Relaxed structures: P-31m Ta2N(10-10) on Fm-3m CdF2(110)

3 cells of Ta2N(10-10) on 4 of CdF2(110), with [1-210] along [001]; the film is strained by +3.0% and +1.9% in the plane and −2.2% along its normal. The learned potential PET-MAD placed the film on the substrate, for up to three pairs of terminations. DFT then relaxed up to 6 Å on each side of the interface, with the rest of the substrate held and the rest of the film rigid, and the same atoms of each slab alone.

The interface (40 Cd, 80 F, 27 N and 54 Ta atoms), relaxed in r2SCAN+rVV10:
201
Lattice="0 5.3784 0 -15.2126 0 0 0 0 44.8" pbc="T T F"
F -15.209 1.417 6.882
F -11.406 1.417 6.882
F -7.603 1.417 6.882
F -3.8 1.417 6.882
F -11.412 3.964 6.875
F -7.609 3.964 6.875
F -3.805 3.964 6.875
F -0.002 3.964 6.875
Cd -13.31 2.69 7.072
Cd -9.507 2.69 7.072
Cd -5.704 2.69 7.072
Cd -1.9 2.69 7.072
Cd -11.41 5.378 8.723
Cd -7.607 5.378 8.723
Cd -3.804 5.378 8.723
Cd -0.001 5.378 8.723
F -13.311 1.318 8.854
F -9.508 1.318 8.854
F -5.704 1.318 8.854
F -1.901 1.318 8.854
F -13.313 4.059 8.858
F -9.51 4.059 8.858
F -5.707 4.059 8.858
F -1.903 4.059 8.858
F -11.411 1.342 10.703
F -7.607 1.342 10.703
F -3.804 1.342 10.703
F -0.001 1.342 10.703
Cd -13.312 2.689 10.739
Cd -9.509 2.689 10.739
Cd -5.706 2.689 10.739
Cd -1.903 2.689 10.739
F -11.411 4.034 10.703
F -7.608 4.034 10.703
F -3.805 4.034 10.703
F -0.002 4.034 10.703
Cd -11.409 0 12.604
Cd -7.606 0 12.604
Cd -3.803 0 12.604
Cd 0 0 12.604
F -13.311 1.345 12.604
F -9.508 1.345 12.604
F -5.705 1.345 12.604
F -1.902 1.345 12.604
F -13.311 4.034 12.604
F -9.508 4.034 12.604
F -5.705 4.034 12.604
F -1.902 4.034 12.604
F -11.409 1.345 14.506
F -7.606 1.345 14.506
F -3.803 1.345 14.506
F 0 1.345 14.506
Cd -13.311 2.689 14.506
Cd -9.508 2.689 14.506
Cd -5.705 2.689 14.506
Cd -1.902 2.689 14.506
F -11.409 4.034 14.506
F -7.606 4.034 14.506
F -3.803 4.034 14.506
F 0 4.034 14.506
Cd -11.409 0 16.407
Cd -7.606 0 16.407
Cd -3.803 0 16.407
Cd 0 0 16.407
F -13.311 1.345 16.407
F -9.508 1.345 16.407
F -5.705 1.345 16.407
F -1.902 1.345 16.407
F -13.311 4.034 16.407
F -9.508 4.034 16.407
F -5.705 4.034 16.407
F -1.902 4.034 16.407
F -11.409 1.345 18.309
F -7.606 1.345 18.309
F -3.803 1.345 18.309
F 0 1.345 18.309
Cd -13.311 2.689 18.309
Cd -9.508 2.689 18.309
Cd -5.705 2.689 18.309
Cd -1.902 2.689 18.309
F -11.409 4.034 18.309
F -7.606 4.034 18.309
F -3.803 4.034 18.309
F 0 4.034 18.309
F -9.539 4.029 20.135
Cd -11.461 0.009 20.153
Cd -7.613 0.021 20.206
Cd -3.831 0.032 20.219
F -9.526 1.3 20.221
F -1.898 1.312 20.238
F -13.351 1.378 20.244
F -5.707 1.419 20.246
F -1.871 4.038 20.205
F -5.744 4.103 20.229
Cd -15.182 5.375 20.195
F -13.309 4.037 20.257
Cd -1.925 2.644 22.031
Cd -9.543 2.663 21.993
F -3.749 3.959 22.038
F -11.517 1.399 22.104
F -7.577 1.494 22.127
Cd -5.756 2.854 22.122
F -11.332 4.04 22.063
F -7.885 4.109 22.119
F -3.869 1.363 22.22
Cd -13.308 2.755 22.216
F -15.185 3.961 22.162
F -15.18 1.3 22.255
F -5.854 4.874 23.369
Cd -10.678 0.018 23.709
Cd -1.043 5.296 23.662
Cd -7.884 0.276 24.031
Cd -3.789 5.193 24.042
F -12.834 4.493 24.209
F -6.059 2.4 24.45
F -11.04 2.713 24.446
F -0.879 2.588 24.476
F -8.58 2.888 24.748
F -13.522 2.15 24.777
F -3.457 2.59 24.766
Ta -9.948 1.712 26.041
Ta -12.228 3.591 26.001
Ta -4.901 1.708 26.137
Ta -7.075 3.581 26.122
Ta -2.037 3.633 26.055
N -11.097 5.346 26.092
N -0.843 5.377 26.097
Ta -15.047 1.791 26.175
N -6.011 5.339 26.153
N -13.55 2.669 27.407
N -8.568 2.659 27.386
N -3.434 2.67 27.393
Ta -12.365 0.823 27.526
Ta -7.344 0.822 27.531
Ta -2.227 0.844 27.524
Ta -14.795 4.503 27.54
Ta -9.791 4.471 27.521
Ta -4.667 4.488 27.537
Ta -14.84 1.779 29.025
Ta -9.798 1.787 28.982
Ta -4.719 1.797 28.992
Ta -12.347 3.535 29.005
Ta -7.283 3.525 28.977
Ta -2.187 3.536 28.974
N -11.077 5.347 29.007
N -6 5.347 29.021
N -0.934 5.363 29.017
Ta -12.334 0.859 30.525
Ta -7.271 0.865 30.512
Ta -2.206 0.867 30.509
N -11.067 2.662 30.517
N -6.004 2.661 30.515
N -0.934 2.661 30.515
Ta -14.871 4.458 30.524
Ta -9.795 4.459 30.511
Ta -4.731 4.459 30.516
Ta -14.851 1.748 32.009
Ta -9.78 1.748 32.009
Ta -4.709 1.748 32.009
Ta -12.363 3.572 32.009
Ta -7.293 3.572 32.009
Ta -2.222 3.572 32.009
N -13.604 5.349 32.007
N -8.533 5.349 32.007
N -3.462 5.349 32.007
Ta -12.333 0.857 33.485
Ta -7.262 0.857 33.485
Ta -2.191 0.857 33.485
N -11.067 2.663 33.484
N -5.997 2.663 33.484
N -0.926 2.663 33.484
Ta -14.873 4.463 33.487
Ta -9.802 4.463 33.487
Ta -4.731 4.463 33.487
Ta -14.87 1.785 35.001
Ta -9.799 1.785 35.001
Ta -4.729 1.785 35.001
Ta -12.34 3.537 34.999
Ta -7.269 3.537 34.999
Ta -2.198 3.537 34.999
N -11.068 5.349 34.994
N -5.997 5.349 34.994
N -0.926 5.349 34.994
Ta -12.395 0.888 36.48
Ta -7.324 0.888 36.48
Ta -2.253 0.888 36.48
Ta -14.815 4.424 36.484
Ta -9.744 4.424 36.484
Ta -4.673 4.424 36.484
N -13.602 2.656 36.589
N -8.531 2.656 36.589
N -3.46 2.656 36.589
Ta -15.109 1.696 37.807
Ta -10.038 1.696 37.807
Ta -4.967 1.696 37.807
Ta -12.094 3.617 37.8
Ta -7.023 3.617 37.8
Ta -1.952 3.617 37.8
N -11.07 5.35 37.937
N -6 5.35 37.937
N -0.929 5.35 37.937

The strained slab of P-31m Ta2N(10-10) alone (27 N and 54 Ta atoms), relaxed in r2SCAN+rVV10:
81
Lattice="0 5.3784 0 -15.2126 0 0 0 0 25.6" pbc="T T F"
N -11.159 0.042 6.911
N -6.088 0.042 6.911
N -1.018 0.042 6.911
Ta -15.161 1.74 6.992
Ta -10.091 1.74 6.992
Ta -5.02 1.74 6.992
Ta -12.228 3.721 6.992
Ta -7.157 3.721 6.992
Ta -2.086 3.721 6.992
N -13.695 2.731 8.197
N -8.624 2.731 8.197
N -3.553 2.731 8.197
Ta -12.487 0.947 8.293
Ta -7.416 0.947 8.293
Ta -2.345 0.947 8.293
Ta -14.903 4.514 8.293
Ta -9.832 4.514 8.293
Ta -4.761 4.514 8.293
N -11.159 0.041 9.808
N -6.088 0.041 9.808
N -1.018 0.041 9.808
Ta -14.965 1.853 9.781
Ta -9.894 1.853 9.781
Ta -4.823 1.853 9.781
Ta -12.425 3.608 9.781
Ta -7.354 3.608 9.781
Ta -2.283 3.608 9.781
Ta -12.427 0.934 11.305
Ta -7.356 0.934 11.305
Ta -2.285 0.934 11.305
N -11.159 2.731 11.32
N -6.088 2.731 11.32
N -1.017 2.731 11.32
Ta -14.962 4.528 11.306
Ta -9.891 4.528 11.306
Ta -4.82 4.528 11.306
N -13.692 0.04 12.799
N -8.621 0.04 12.799
N -3.551 0.04 12.799
Ta -14.939 1.817 12.801
Ta -9.868 1.817 12.801
Ta -4.798 1.817 12.801
Ta -12.452 3.642 12.801
Ta -7.381 3.642 12.801
Ta -2.31 3.642 12.801
Ta -12.422 0.927 14.277
Ta -7.351 0.927 14.277
Ta -2.28 0.927 14.277
N -11.156 2.733 14.276
N -6.085 2.733 14.276
N -1.014 2.733 14.276
Ta -14.962 4.533 14.279
Ta -9.891 4.533 14.279
Ta -4.82 4.533 14.279
N -11.156 0.04 15.786
N -6.086 0.04 15.786
N -1.015 0.04 15.786
Ta -14.959 1.855 15.793
Ta -9.888 1.855 15.793
Ta -4.817 1.855 15.793
Ta -12.428 3.607 15.791
Ta -7.357 3.607 15.791
Ta -2.287 3.607 15.791
Ta -12.483 0.958 17.272
Ta -7.413 0.958 17.272
Ta -2.342 0.958 17.272
Ta -14.904 4.494 17.276
Ta -9.833 4.494 17.276
Ta -4.762 4.494 17.276
N -13.691 2.726 17.381
N -8.62 2.726 17.381
N -3.549 2.726 17.381
Ta -15.197 1.766 18.599
Ta -10.127 1.766 18.599
Ta -5.056 1.766 18.599
Ta -12.183 3.687 18.592
Ta -7.112 3.687 18.592
Ta -2.041 3.687 18.592
N -11.159 0.041 18.729
N -6.088 0.041 18.729
N -1.018 0.041 18.729
